Relaxed crystal structures

InGa3O6 (Cm), relaxed in r2SCANh:
{"group": "Cm", "cell": {"a": 11.471, "b": 3.165, "c": 6.744, "beta": 109.02}, "sites": [["In", "2a", 0, 0, 0], ["Ga", "2a", 0.2505, 0, 0.6559], ["Ga", "2a", 0.4943, 0, 0.5225], ["Ga", "2a", 0.7876, 0, 0.2462], ["O", "2a", 0.3604, 0, 0.9159], ["O", "2a", 0.3066, 0, 0.4137], ["O", "2a", 0.6669, 0, 0.5823], ["O", "2a", 0.6329, 0, 0.0749], ["O", "2a", 0.957, 0, 0.2909], ["O", "2a", 0.9926, 0, 0.6826]]}

In2GeTe (I-42d), relaxed in r2SCANh:
{"group": "I-42d", "cell": {"a": 6.377, "c": 12.774}, "sites": [["In", "8d", 0.2055, 0.25, 0.125], ["Ge", "4a", 0, 0, 0], ["Te", "4b", 0, 0, 0.5]]}

Li2Mg3Si2 (R3m), relaxed in r2SCANh:
{"group": "R3m", "cell": {"a": 4.477, "c": 22.048}, "sites": [["Li", "3a", 0, 0, 0], ["Li", "3a", 0, 0, 0.3772], ["Mg", "3a", 0, 0, 0.12], ["Mg", "3a", 0, 0, 0.6167], ["Mg", "3a", 0, 0, 0.8627], ["Si", "3a", 0, 0, 0.2455], ["Si", "3a", 0, 0, 0.7399]]}

Li2Mg3Si2 (P42mc), relaxed in r2SCANh:
{"group": "P4_2mc", "cell": {"a": 4.477, "c": 12.832}, "sites": [["Si", "2a", 0, 0, 0], ["Si", "2b", 0.5, 0.5, 0.2508], ["Li", "2b", 0.5, 0.5, 0.0084], ["Li", "2c", 0, 0.5, 0.1344], ["Mg", "2c", 0, 0.5, 0.3639], ["Mg", "2c", 0, 0.5, 0.6353], ["Mg", "2c", 0, 0.5, 0.8713]]}
